Relaxed point defects in AgAsS (Pnma)

Each is one defect in a periodic cell, named by the atoms that it adds and removes. Nearby atoms may have rearranged, and its site needn't be the most stable one. Unless it was free, the lattice is the bulk crystal's, which may come from another functional.

One Ag vacancy (Ag15As16S16, charge -1), loosely relaxed in r2SCAN+rVV10:
47
Lattice="0 7.6383 -6.0266 0 -7.6383 -6.0266 -11.9742 0 0" pbc="T T T"
As -5.922 0.954 -11.2
S -1.81 0.961 -10.773
S -8.004 0.961 -10.476
As -11.704 0.956 -9.951
Ag -4.033 -2.881 -9.486
Ag -3.993 0.947 -9.484
Ag -7.958 -0.812 -8.679
Ag -7.955 2.743 -8.676
As -0.076 -0.909 -8.252
As -0.074 2.818 -8.252
As -0.072 -4.78 -8.202
S -4.085 -4.776 -7.778
S -4.095 -0.964 -7.782
S -4.094 2.863 -7.781
S -10.052 -0.986 -7.271
S -10.052 2.889 -7.268
S -10.111 -4.935 -7.188
As -6.11 -4.791 -6.858
As -6.126 -0.951 -6.874
As -6.125 2.859 -6.87
Ag -1.942 -4.783 -6.461
Ag -1.928 -0.946 -6.487
Ag -1.926 2.879 -6.488
Ag -1.943 6.715 -6.459
Ag -10.016 -2.966 -5.636
Ag -10.014 0.945 -5.604
Ag -10.015 4.865 -5.635
As -5.904 -2.862 -5.205
As -5.893 0.954 -5.202
As -5.902 4.774 -5.202
S -1.889 -2.859 -4.779
S -1.914 0.962 -4.79
S -1.888 4.78 -4.778
S -7.904 -2.859 -4.244
S -7.894 0.954 -4.247
S -7.902 4.777 -4.243
As -11.843 -2.867 -3.843
As -11.874 0.954 -3.849
As -11.843 4.781 -3.841
Ag -4.035 -2.871 -3.464
Ag -4.037 0.94 -3.442
Ag -8.046 -0.965 -2.526
Ag -8.036 2.881 -2.534
As -0.075 -0.951 -2.174
S -4.086 -0.97 -1.75
S -10.118 -0.794 -1.152
As -6.111 -0.942 -0.831

One As vacancy (Ag16As15S16, charge +1), loosely relaxed in r2SCAN+rVV10:
47
Lattice="0 7.6383 -6.0266 0 -7.6383 -6.0266 -11.9742 0 0" pbc="T T T"
As -5.715 0.975 -11.207
S -7.761 0.991 -10.321
S -0.885 0.835 -9.936
Ag -3.521 0.942 -9.693
Ag -4.051 -2.954 -9.458
Ag -8.024 -0.992 -8.699
Ag -8.032 2.974 -8.687
As -0.386 -0.975 -8.287
As -0.284 2.896 -8.217
As -0.25 -4.834 -8.136
S -4.151 -0.926 -7.898
S -4.14 2.841 -7.918
S -3.936 -4.808 -7.705
S -10.28 -0.825 -7.541
S -10.232 2.832 -7.404
S -10.174 -4.603 -7.3
As -5.989 -4.787 -6.855
As -6.151 -0.921 -6.932
As -6.131 2.849 -6.935
Ag -2.148 -1.064 -6.386
Ag -2.122 2.862 -6.414
Ag -9.221 -6.666 -6.288
Ag -2.053 -5.306 -5.96
Ag -2.042 7.165 -5.904
Ag -10.12 -2.612 -5.677
Ag -10.113 0.915 -5.691
Ag -10.08 4.68 -5.589
As -5.926 -2.79 -5.227
As -5.924 0.964 -5.236
As -5.888 4.727 -5.23
S -1.984 4.833 -4.893
S -1.974 -3.033 -4.839
S -1.918 0.909 -4.785
S -7.964 -2.752 -4.337
S -7.963 0.97 -4.345
S -7.913 4.701 -4.31
As -11.968 -2.855 -3.83
As -11.886 0.932 -3.806
As -0.028 4.723 -3.838
Ag -4.08 -2.754 -3.441
Ag -4.071 0.937 -3.435
Ag -7.907 -0.845 -2.536
Ag -7.943 2.776 -2.527
As -0.236 -0.929 -2.099
S -3.898 -0.929 -1.65
S -10.144 -1.097 -1.289
As -5.965 -0.926 -0.824

One As vacancy (Ag16As15S16, charge -1, atomic moments summing to 1.3 μB), relaxed in r2SCAN+rVV10:
47
Lattice="0 7.6383 -6.0266 0 -7.6383 -6.0266 -11.9742 0 0" pbc="T T T"
As -5.826 0.96 -11.184
S -7.895 0.979 -10.368
S -1.481 0.915 -10.345
As -0.005 -2.816 -9.825
Ag -3.995 -2.889 -9.467
Ag -3.824 0.944 -9.535
Ag -8.003 -0.908 -8.627
Ag -8.017 2.872 -8.619
As -0.186 -0.801 -8.368
As -0.147 2.728 -8.333
As -0.251 -4.769 -8.208
S -4.099 -0.948 -7.782
S -4.097 2.846 -7.782
S -4.008 -4.775 -7.728
S -10.149 -0.948 -7.352
S -10.19 -4.569 -7.299
S -10.138 2.869 -7.295
As -6.12 -0.947 -6.878
As -6.117 2.855 -6.876
As -6.046 -4.792 -6.84
Ag -1.891 -1.021 -6.493
Ag -1.891 2.874 -6.488
Ag -9.341 -6.672 -6.353
Ag -1.927 -5.194 -6.221
Ag -1.991 7.084 -6.242
Ag -10.081 0.925 -5.652
Ag -10.114 -2.699 -5.516
Ag -10.092 4.655 -5.495
As -5.909 -2.839 -5.184
As -5.908 0.957 -5.194
As -5.892 4.749 -5.186
S -1.938 -2.959 -4.859
S -1.947 4.833 -4.887
S -1.911 0.931 -4.791
S -7.928 -2.825 -4.256
S -7.939 0.96 -4.281
S -7.907 4.761 -4.249
As -11.967 -2.9 -3.775
As -11.885 0.952 -3.809
Ag -4.011 -2.878 -3.456
Ag -4.036 0.969 -3.437
Ag -7.982 -0.894 -2.51
Ag -7.975 2.826 -2.519
As -0.256 -0.947 -2.167
S -4.026 -0.964 -1.734
S -10.192 -1.138 -1.265
As -6.047 -0.946 -0.814

One As vacancy (Ag16As15S16, charge -3), loosely relaxed in r2SCAN+rVV10:
47
Lattice="0 7.6383 -6.0266 0 -7.6383 -6.0266 -11.9742 0 0" pbc="T T T"
As -5.973 0.966 -11.198
S -1.914 1.103 -10.734
S -8.017 0.981 -10.318
Ag -3.816 -2.819 -9.568
Ag -4.066 1.094 -9.525
As -0.136 1.744 -9.212
Ag -8.04 -0.947 -8.614
Ag -7.974 2.842 -8.473
As -0.043 -0.84 -8.364
As -0.076 -4.739 -8.267
S -4.111 -4.734 -7.803
S -4.094 -0.922 -7.835
S -3.898 2.869 -7.661
S -10.173 2.753 -7.41
S -10.054 -4.765 -7.277
S -10.102 -1.045 -7.218
Ag -1.43 2.074 -7.007
As -6.106 -0.961 -6.889
As -5.99 2.891 -6.884
As -6.12 -4.738 -6.846
Ag -1.864 -0.916 -6.611
Ag -1.921 -4.732 -6.489
Ag -1.886 6.799 -6.282
Ag -10.058 4.617 -5.8
Ag -10.064 1.032 -5.622
Ag -10.187 -2.878 -5.435
As -5.868 0.949 -5.208
As -5.844 4.792 -5.183
Ag -10.371 -5.976 -5.081
As -5.884 -2.842 -5.147
S -1.756 4.606 -4.954
S -1.917 -2.74 -4.845
S -1.884 0.978 -4.778
S -7.877 0.904 -4.26
S -7.901 4.787 -4.333
S -7.918 -2.884 -4.25
As -11.787 4.8 -3.883
As -11.857 0.863 -3.794
As -0.016 -3.089 -3.679
Ag -3.952 -2.931 -3.421
Ag -4.025 0.92 -3.42
Ag -7.942 2.885 -2.629
Ag -8.139 -1.015 -2.48
As -0.162 -1.044 -2.163
S -4.058 -0.957 -1.69
S -10.206 -0.791 -1.076
As -6.115 -0.958 -0.835

One As vacancy (Ag16As15S16, charge -2, atomic moments summing to 0.7 μB), relaxed in r2SCAN+rVV10:
47
Lattice="0 7.6383 -6.0266 0 -7.6383 -6.0266 -11.9742 0 0" pbc="T T T"
As -5.877 0.958 -11.179
S -1.754 0.925 -10.467
S -7.962 0.978 -10.406
As -11.957 -2.726 -9.81
Ag -3.952 -2.829 -9.474
Ag -3.987 0.92 -9.46
Ag -8.009 -0.859 -8.611
Ag -8.031 2.832 -8.603
As -0.086 -0.617 -8.442
As -0.047 2.539 -8.401
As -0.253 -4.704 -8.233
S -4.055 -4.756 -7.762
S -4.065 -0.959 -7.705
S -4.067 2.84 -7.723
S -10.201 -4.535 -7.289
S -10.108 -0.948 -7.298
S -10.101 2.873 -7.235
As -6.115 -0.951 -6.861
As -6.114 2.857 -6.868
As -6.072 -4.781 -6.833
Ag -1.742 -0.993 -6.561
Ag -1.758 2.849 -6.559
Ag -9.413 -6.667 -6.385
Ag -1.933 -5.147 -6.314
Ag -1.997 7.038 -6.332
Ag -10.098 0.926 -5.607
Ag -10.115 -2.674 -5.469
Ag -10.075 4.625 -5.431
As -5.901 -2.841 -5.163
As -5.909 0.96 -5.182
As -5.876 4.756 -5.179
S -1.907 -2.928 -4.866
S -1.911 4.806 -4.896
S -1.9 0.932 -4.784
S -7.935 0.964 -4.254
S -7.918 -2.848 -4.227
S -7.88 4.79 -4.218
As -11.945 -2.998 -3.758
As -11.896 0.946 -3.773
Ag -3.969 -2.936 -3.455
Ag -4.02 0.972 -3.449
Ag -8.021 -0.906 -2.5
Ag -7.999 2.842 -2.509
As -0.256 -1.019 -2.189
S -4.077 -0.975 -1.771
S -10.207 -1.171 -1.236
As -6.079 -0.949 -0.816

One S vacancy (Ag16As16S15, charge -2), loosely relaxed in r2SCAN+rVV10:
47
Lattice="0 7.6383 -6.0266 0 -7.6383 -6.0266 -11.9742 0 0" pbc="T T T"
Ag -9.159 0.939 -11.151
S -2.026 0.957 -10.383
As -11.81 0.951 -9.888
Ag -3.974 -2.713 -9.54
Ag -5.138 0.943 -9.324
Ag -7.851 -0.398 -8.93
Ag -7.879 2.282 -8.899
As -0.035 -0.928 -8.181
As -0.042 2.833 -8.187
As -0.076 -4.829 -8.112
S -3.949 -4.69 -7.9
S -4.171 2.819 -7.757
S -4.159 -0.894 -7.735
S -9.987 -1 -7.274
S -9.989 2.901 -7.293
S -10.031 -4.878 -7.182
As -6.047 -4.708 -7.073
As -6.205 -0.962 -6.834
As -6.206 2.881 -6.822
Ag -1.97 -0.987 -6.463
Ag -1.988 2.863 -6.461
Ag -2.026 -5.143 -6.357
Ag -2.015 7.049 -6.346
Ag -9.989 -2.89 -5.558
Ag -9.941 0.96 -5.608
Ag -10.002 4.796 -5.587
As -6.491 -6.683 -5.448
As -5.813 -2.965 -5.277
As -5.912 0.958 -5.189
As -5.844 4.869 -5.247
S -1.818 -2.942 -4.824
S -1.819 0.949 -4.764
S -1.821 4.849 -4.825
S -7.821 -3.173 -4.284
S -7.854 5.05 -4.275
S -7.884 0.955 -4.151
As -11.832 -2.847 -3.78
As -11.789 0.954 -3.796
As -11.833 4.766 -3.79
Ag -3.961 -2.963 -3.503
Ag -3.995 0.948 -3.474
Ag -8.061 -1.215 -2.69
Ag -8.064 3.109 -2.655
As -0.075 -0.896 -2.078
S -3.975 -1.014 -1.835
S -10.025 -0.84 -1.163
As -6.084 -1.019 -1.022

One S vacancy (Ag16As16S15, charge -4), loosely relaxed in r2SCAN+rVV10:
47
Lattice="0 7.6383 -6.0266 0 -7.6383 -6.0266 -11.9742 0 0" pbc="T T T"
As -6.78 1.073 -11.048
Ag -9.272 1.021 -10.919
S -2.568 0.903 -10.527
As -11.626 0.862 -10.059
Ag -4.771 1.204 -9.557
Ag -3.981 -2.888 -9.413
Ag -7.82 2.479 -8.971
Ag -8.077 -0.313 -8.731
As -11.913 2.688 -8.36
As -0.026 -0.87 -8.319
As -0.15 -4.856 -8.145
S -4.313 -4.845 -7.751
S -4.207 -0.854 -7.831
S -4.121 2.824 -7.622
S -9.907 2.953 -7.339
S -10.108 -4.929 -7.23
S -10.051 -1.032 -7.195
As -6.377 -4.774 -6.762
As -6.193 -0.875 -6.846
As -6.177 2.964 -6.787
Ag -1.986 -0.941 -6.582
Ag -1.784 2.855 -6.553
Ag -2.132 -5.288 -6.471
Ag -2.095 7.03 -6.4
Ag -9.904 -3.016 -5.576
Ag -9.974 1.038 -5.637
Ag -9.893 4.847 -5.558
As -5.763 4.957 -5.262
As -5.919 -2.874 -5.236
As -5.923 1.009 -5.182
S -1.734 -3.005 -5.021
S -1.877 0.94 -4.801
S -1.836 4.761 -4.812
S -7.905 0.946 -4.151
S -7.758 5.135 -4.189
S -7.855 -2.833 -4.139
As -11.818 -2.906 -3.861
As -11.858 0.896 -3.813
As -11.826 4.718 -3.82
Ag -3.903 -3.352 -3.723
Ag -4.028 0.869 -3.407
Ag -8.057 3.101 -2.707
Ag -7.708 -1.04 -2.308
S -3.752 -1.326 -2.186
As -0.071 -0.975 -2.056
S -9.999 -0.849 -1.195
As -5.62 -0.791 -0.883

One S vacancy (Ag16As16S15, charge -1, atomic moments summing to 0.6 μB), relaxed in r2SCAN+rVV10:
47
Lattice="0 7.6383 -6.0266 0 -7.6383 -6.0266 -11.9742 0 0" pbc="T T T"
As -6.465 0.937 -11.173
S -1.953 0.966 -10.64
As -11.818 0.967 -9.892
Ag -4.415 0.946 -9.617
Ag -4.057 -2.848 -9.451
Ag -7.996 -0.422 -9.16
Ag -8.023 2.288 -9.147
As -0.025 -0.933 -8.208
As -0.04 2.857 -8.209
As -0.052 -4.794 -8.087
S -4.037 -4.784 -7.777
S -4.131 -0.917 -7.776
S -4.15 2.834 -7.786
S -9.934 -0.925 -7.386
S -9.948 2.852 -7.391
S -10.01 -4.808 -7.139
As -6.091 -4.77 -6.882
As -6.195 -0.933 -6.921
As -6.206 2.823 -6.909
Ag -1.948 -0.924 -6.478
Ag -1.977 2.853 -6.481
Ag -1.964 6.738 -6.353
Ag -1.973 -4.791 -6.342
Ag -9.957 -2.724 -5.578
Ag -10.027 0.973 -5.639
Ag -9.972 4.639 -5.578
Ag -9.326 -6.687 -5.287
As -5.857 -2.877 -5.258
As -5.929 0.94 -5.235
As -5.892 4.753 -5.232
S -1.866 -2.807 -4.712
S -1.866 0.966 -4.71
S -1.86 4.747 -4.722
S -7.847 -3.047 -4.227
S -7.918 0.933 -4.219
S -7.872 4.899 -4.202
As -11.816 -2.808 -3.793
As -11.822 0.968 -3.782
As -11.816 4.734 -3.793
Ag -4.062 -2.842 -3.401
Ag -4.076 0.925 -3.443
Ag -7.98 -1.078 -2.616
Ag -7.971 2.923 -2.592
As -0.054 -0.92 -2.069
S -4.082 -0.93 -1.687
S -10.014 -0.907 -1.118
As -6.148 -0.984 -0.816

One S vacancy (Ag16As16S15, charge -3, atomic moments summing to 0.6 μB), loosely relaxed in r2SCAN+rVV10:
47
Lattice="0 7.6383 -6.0266 0 -7.6383 -6.0266 -11.9742 0 0" pbc="T T T"
Ag -9.14 0.87 -10.925
S -2.262 0.957 -10.44
As -11.601 0.914 -10.069
Ag -4.636 1.091 -9.62
Ag -3.974 -2.717 -9.503
Ag -7.85 2.269 -8.883
Ag -8.006 -0.441 -8.756
As -0.013 -0.848 -8.293
As -11.942 2.716 -8.309
As -0.104 -4.819 -8.116
S -4.036 -4.697 -7.861
S -4.183 -0.833 -7.777
S -4.16 2.824 -7.7
S -9.97 2.935 -7.28
S -10.056 -4.925 -7.218
S -10.059 -1.064 -7.186
As -6.117 -4.747 -6.983
As -6.213 -0.909 -6.869
As -6.224 2.872 -6.848
Ag -1.96 -0.937 -6.551
Ag -1.873 2.835 -6.535
Ag -2.028 -5.136 -6.353
Ag -1.992 7.051 -6.352
Ag -10.003 0.974 -5.64
Ag -9.991 4.815 -5.574
Ag -9.97 -3.015 -5.542
As -6.48 -6.642 -5.323
As -5.84 -2.957 -5.25
As -5.921 0.97 -5.22
As -5.856 4.903 -5.216
S -1.832 -2.892 -4.848
S -1.882 0.94 -4.764
S -1.837 4.795 -4.843
S -7.82 -3.142 -4.211
S -7.911 0.954 -4.205
S -7.855 5.068 -4.222
As -11.841 -2.864 -3.803
As -11.849 0.95 -3.803
As -11.847 4.754 -3.807
Ag -3.967 -3.017 -3.483
Ag -4.059 0.947 -3.434
Ag -8.031 3.063 -2.669
Ag -7.996 -1.141 -2.643
As -0.081 -0.923 -2.074
S -4.017 -1.024 -1.817
S -10.034 -0.836 -1.166
As -6.093 -0.938 -0.933

One interstitial Ag atom (Ag17As16S16, charge +1), relaxed in r2SCAN+rVV10:
49
Lattice="0 7.6383 -6.0266 0 -7.6383 -6.0266 -11.9742 0 0" pbc="T T T"
Ag -10.021 0.26 -11.472
As -5.833 0.967 -11.236
S -1.915 0.974 -10.831
S -7.845 0.921 -10.249
As -11.907 0.928 -9.859
Ag -4.026 -2.896 -9.459
Ag -4.012 0.922 -9.467
Ag -7.821 -1.079 -8.629
Ag -7.96 2.879 -8.477
As -0.098 -4.78 -8.188
As -0.141 -0.97 -8.221
As -0.13 2.86 -8.191
S -4.093 -4.782 -7.777
S -4.05 -0.975 -7.789
S -4.043 2.851 -7.814
S -10.028 -0.837 -7.465
S -10.057 -4.789 -7.303
S -10.109 2.864 -7.23
As -6.108 -4.776 -6.863
As -6.03 2.865 -6.852
As -6.053 -0.954 -6.848
Ag -1.96 -4.761 -6.479
Ag -1.947 -0.942 -6.436
Ag -1.963 2.88 -6.431
Ag -1.958 6.683 -6.438
Ag -10.053 0.899 -5.596
Ag -10.051 4.818 -5.587
Ag -10.033 -2.148 -5.44
As -5.834 -2.87 -5.21
As -5.841 0.964 -5.206
As -5.843 4.772 -5.206
Ag -9.537 -4.755 -4.846
S -1.922 -2.875 -4.797
S -1.912 0.959 -4.771
S -1.911 4.78 -4.764
S -7.881 0.995 -4.332
S -7.878 4.746 -4.324
S -7.842 -2.809 -4.216
As -11.911 -2.841 -3.828
As -11.879 0.962 -3.835
As -11.877 4.764 -3.83
Ag -4.021 -2.869 -3.436
Ag -4.022 0.959 -3.432
Ag -7.837 -0.792 -2.591
Ag -7.942 2.871 -2.604
As -0.147 -0.944 -2.193
S -4.059 -0.954 -1.766
S -10.038 -1.08 -1.428
As -6.058 -0.952 -0.82

One interstitial Ag atom (Ag17As16S16, charge -1), loosely relaxed in r2SCAN+rVV10:
49
Lattice="0 7.6383 -6.0266 0 -7.6383 -6.0266 -11.9742 0 0" pbc="T T T"
As -5.82 0.872 -11.071
S -1.833 1.093 -10.8
S -7.815 0.818 -10.095
As -11.769 1.117 -9.913
Ag -3.84 -3.163 -9.505
Ag -3.887 0.815 -9.397
Ag -7.891 2.862 -8.577
Ag -7.976 -1.15 -8.415
As -0.173 -0.841 -8.366
As -0.008 2.962 -8.203
S -4.002 -1.134 -7.802
S -4.036 2.751 -7.722
S -9.937 -5.211 -7.593
S -3.975 -4.837 -7.566
S -10.2 -1.069 -7.246
S -9.992 2.754 -7.237
Ag -11.46 -3.296 -6.862
As -5.98 -1.065 -6.808
As -6.056 2.797 -6.803
As -5.994 -4.815 -6.685
Ag -1.839 -1.351 -6.454
Ag -1.86 2.851 -6.402
Ag -1.823 -4.469 -6.229
Ag -8.944 -3.895 -5.865
Ag -9.844 -6.689 -5.566
Ag -10.001 0.832 -5.537
Ag -9.996 4.594 -5.491
As -5.772 0.912 -5.174
As -5.8 4.714 -5.152
As -5.698 -2.886 -5.076
S -1.969 5.042 -5.109
S -1.723 0.763 -4.976
S -1.906 -2.802 -4.369
S -7.795 0.959 -4.279
S -7.82 4.716 -4.243
S -7.733 -2.795 -4.141
As -0.049 4.838 -3.968
As -11.726 -2.751 -3.809
As -11.82 1.117 -3.723
Ag -3.757 1.298 -3.592
Ag -4.074 -2.839 -3.094
As -1.084 3.024 -2.672
Ag -7.987 -0.759 -2.467
Ag -7.706 2.872 -2.517
As -0.002 -0.886 -2.153
S -4.169 -0.724 -1.825
S -10.032 -1.091 -1.107
As -6.088 -0.936 -0.75
Ag -1.99 -0.601 -0.623

One interstitial Ag atom (Ag17As16S16, charge -3), relaxed in r2SCAN+rVV10:
49
Lattice="0 7.6383 -6.0266 0 -7.6383 -6.0266 -11.9742 0 0" pbc="T T T"
S -1.563 1.227 -10.922
S -7.441 1.303 -10.203
As -11.487 1.053 -9.984
Ag -4.023 -2.739 -9.595
Ag -3.246 0.657 -9.1
Ag -7.933 3.315 -8.77
Ag -8.029 -0.668 -8.748
As -0.299 -0.974 -8.347
As -11.922 2.724 -8.154
S -3.941 -4.717 -7.942
S -3.986 -1.109 -7.591
S -4.247 2.818 -7.592
S -10.163 -4.775 -7.507
S -10.19 -1.033 -7.481
S -9.907 2.862 -7.215
As -5.965 -4.846 -7.003
As -6.124 -0.846 -6.974
As -6.256 2.777 -6.631
Ag -1.794 -4.311 -6.469
Ag -1.945 2.7 -6.539
Ag -2.026 6.904 -6.483
Ag -11.243 -2.945 -6.076
Ag -1.763 -1.597 -6.138
Ag -9.496 -6.488 -5.664
Ag -9.813 0.767 -5.745
Ag -9.99 4.846 -5.574
As -6.194 -2.834 -5.45
As -5.374 -6.376 -5.152
As -5.97 4.823 -5.211
S -8.379 -2.919 -5.054
As -5.839 0.832 -5.1
S -1.948 4.776 -4.994
S -1.8 0.709 -4.938
Ag -3.725 -4.517 -4.346
S -7.857 0.704 -4.165
S -7.924 4.803 -4.13
As -11.739 0.773 -4.009
As -11.954 4.773 -3.946
S -2.21 -2.661 -3.662
As -11.97 -2.9 -3.637
Ag -3.824 0.869 -3.448
Ag -5.412 -2.813 -2.936
Ag -7.991 -1.568 -2.879
Ag -7.933 2.713 -2.62
As -0.184 2.742 -2.462
As -11.959 -0.892 -2.066
S -4.215 -0.917 -1.676
S -9.891 -0.871 -1.24
As -6.351 -1.071 -0.899

One interstitial Ag atom (Ag17As16S16, charge -4, atomic moments summing to 0.5 μB), relaxed in r2SCAN+rVV10:
49
Lattice="0 7.6383 -6.0266 0 -7.6383 -6.0266 -11.9742 0 0" pbc="T T T"
S -1.582 1.203 -10.882
S -7.395 1.301 -10.198
As -11.494 1.032 -9.981
Ag -4.067 -2.729 -9.606
Ag -3.244 0.812 -8.946
Ag -7.911 3.344 -8.796
Ag -7.977 -0.63 -8.692
As -0.292 -0.999 -8.321
As -11.923 2.707 -8.152
S -3.947 -4.724 -7.953
S -3.986 -1.109 -7.602
S -4.311 2.901 -7.581
S -10.125 -4.774 -7.534
S -10.176 -1.052 -7.479
S -9.901 2.857 -7.231
As -5.965 -4.971 -7.003
As -6.122 -0.852 -6.905
Ag -1.997 2.665 -6.577
As -6.348 2.862 -6.614
Ag -1.809 -4.376 -6.489
Ag -2.032 6.898 -6.468
Ag -11.276 -2.964 -6.085
Ag -1.833 -1.663 -6.126
Ag -9.771 0.765 -5.758
Ag -9.471 -6.465 -5.641
Ag -9.983 4.841 -5.58
As -6.155 -2.934 -5.493
As -5.764 0.839 -5.15
As -6 4.894 -5.24
As -5.321 -6.455 -5.136
S -8.358 -2.95 -5.083
S -1.959 4.75 -4.984
S -1.792 0.686 -4.944
Ag -3.758 -4.469 -4.38
S -7.806 0.695 -4.206
S -7.938 4.855 -4.119
As -11.723 0.772 -4.035
As -11.957 4.766 -3.95
As -11.967 -2.897 -3.627
S -2.206 -2.665 -3.617
Ag -3.828 0.829 -3.434
Ag -5.435 -2.767 -2.968
Ag -7.993 -1.549 -2.923
Ag -7.89 2.707 -2.682
As -0.156 2.729 -2.466
As -11.957 -0.874 -2.063
S -4.243 -0.919 -1.633
S -9.891 -0.855 -1.233
As -6.404 -0.987 -0.898

One interstitial As atom (Ag16As17S16, charge +1), loosely relaxed in r2SCAN+rVV10:
49
Lattice="0 7.6383 -6.0266 0 -7.6383 -6.0266 -11.9742 0 0" pbc="T T T"
S -2.048 0.989 -10.68
As -8.031 0.358 -10.647
As -11.963 0.973 -9.843
Ag -4.316 1.013 -9.466
Ag -3.902 -2.776 -9.443
S -7.483 0.985 -8.701
Ag -8.046 3.49 -8.377
As -0.093 -4.792 -8.265
As -0.248 -0.945 -8.192
As -0.187 2.899 -8.212
Ag -8.164 -1.646 -8.122
S -4.023 -4.771 -7.882
S -4.136 -0.908 -7.781
S -4.085 2.836 -7.683
S -9.996 -4.787 -7.43
S -10.176 2.915 -7.223
S -10.298 -0.985 -7.112
As -6.059 -4.752 -7.012
As -6.085 2.97 -6.762
As -6.068 -1.122 -6.733
Ag -1.928 -4.933 -6.506
Ag -1.918 6.865 -6.459
Ag -2.07 -0.951 -6.403
Ag -1.943 2.915 -6.399
Ag -10.312 -6.632 -5.737
Ag -10.096 -3.054 -5.624
Ag -9.923 1.001 -5.597
Ag -10.145 4.869 -5.648
As -5.802 -6.798 -5.528
As -5.767 -3.036 -5.169
As -5.913 0.952 -5.2
As -5.698 4.91 -5.234
S -1.844 -2.945 -4.886
S -1.877 0.975 -4.808
S -1.857 4.872 -4.834
S -7.835 5.2 -4.532
S -7.882 -2.901 -4.449
S -7.88 1.048 -4.182
As -11.834 0.97 -3.902
As -11.868 -2.881 -3.849
As -11.869 4.829 -3.816
Ag -3.877 -3.103 -3.482
Ag -4.027 0.975 -3.528
Ag -7.899 3.179 -2.813
Ag -7.892 -1.056 -2.692
As -0.108 -0.917 -2.244
S -3.855 -1.027 -2.002
S -10.041 -0.929 -1.378
As -5.868 -1.05 -1.114

One interstitial As atom (Ag16As17S16, charge +3), relaxed in r2SCAN+rVV10:
49
Lattice="0 7.6383 -6.0266 0 -7.6383 -6.0266 -11.9742 0 0" pbc="T T T"
As -5.908 0.937 -11.184
S -1.924 1.03 -10.522
S -7.902 0.97 -10.2
As -11.772 0.936 -9.626
Ag -3.89 -2.622 -9.469
Ag -4.2 0.952 -9.337
Ag -7.952 -0.922 -8.57
Ag -7.868 2.888 -8.551
S -4.693 -4.754 -8.168
As -0.076 -1.111 -8.119
As -0.04 2.863 -7.978
Ag -2.36 -4.67 -7.782
S -4.052 2.876 -7.712
S -4.029 -0.925 -7.648
S -10.137 -4.814 -7.313
S -10.032 -1.109 -7.218
S -9.959 2.851 -7.171
As -6.093 -0.935 -6.819
As -6.054 2.874 -6.769
As -6.378 -4.773 -6.738
Ag -1.912 -1.232 -6.33
Ag -1.987 2.849 -6.319
Ag -1.931 6.901 -6.346
Ag -9.83 0.849 -5.681
Ag -9.782 4.851 -5.68
As -1.098 -4.783 -5.589
Ag -10.008 -6.651 -5.497
Ag -10.028 -2.99 -5.53
As -5.913 -2.841 -5.169
As -5.809 4.815 -5.162
As -5.835 0.932 -5.147
S -1.848 0.818 -4.823
S -1.821 4.871 -4.813
S -1.91 -2.98 -4.464
S -7.911 -2.865 -4.205
S -7.843 0.917 -4.207
S -7.806 4.827 -4.2
As -11.759 0.8 -3.998
As -11.719 4.926 -4.007
As -11.757 -2.84 -3.577
Ag -3.907 0.776 -3.429
Ag -4.219 -2.848 -3.307
Ag -8.066 2.882 -2.667
Ag -7.924 -0.98 -2.558
As -11.926 2.874 -2.576
As -0.068 -0.811 -2.075
S -4.039 -0.951 -1.633
S -10.009 -0.829 -1.212
As -6.1 -0.953 -0.787

One interstitial As atom (Ag16As17S16, charge -1), loosely relaxed in r2SCAN+rVV10:
49
Lattice="0 7.6383 -6.0266 0 -7.6383 -6.0266 -11.9742 0 0" pbc="T T T"
S -1.924 0.948 -10.715
S -8.522 0.776 -9.879
As -11.847 0.902 -9.854
As -6.324 0.402 -9.758
Ag -3.926 -2.802 -9.677
Ag -3.587 0.663 -8.947
Ag -7.775 2.727 -8.39
Ag -8.352 -1.306 -8.228
As -0.26 -1.006 -8.187
As -0.149 2.804 -8.173
S -4.034 -4.742 -8.12
S -4.128 2.804 -7.779
S -4.165 -1.281 -7.545
S -10.039 -4.826 -7.395
S -10.095 2.959 -7.295
As -6.017 -4.648 -7.059
S -10.417 -1.067 -6.933
As -6.234 -0.974 -6.757
Ag -2.058 -4.937 -6.559
As -6.051 3.056 -6.627
Ag -2.044 2.937 -6.48
Ag -1.943 6.886 -6.548
Ag -2.012 -0.929 -6.321
Ag -10.068 -6.768 -5.775
As -5.17 -6.51 -5.754
Ag -9.944 1.094 -5.657
Ag -10.091 4.895 -5.654
Ag -9.999 -3.171 -5.506
As -5.894 1.01 -5.263
As -5.888 -2.904 -5.233
S -1.888 -2.999 -4.864
S -1.821 4.873 -4.897
S -1.882 1.02 -4.789
As -5.978 5.71 -4.798
S -7.871 -3.145 -4.252
S -7.886 0.942 -4.265
S -7.995 4.891 -4.29
As -11.824 0.947 -3.901
As -11.9 -2.994 -3.842
As -11.86 4.764 -3.831
Ag -4.024 -3.112 -3.572
Ag -4.052 0.757 -3.522
Ag -7.853 -1.104 -2.76
Ag -7.913 2.947 -2.708
As -0.092 -0.977 -2.276
As -0.118 2.797 -2.222
S -3.975 -1.194 -1.928
S -10.014 -0.984 -1.445
As -5.988 -0.799 -1.024
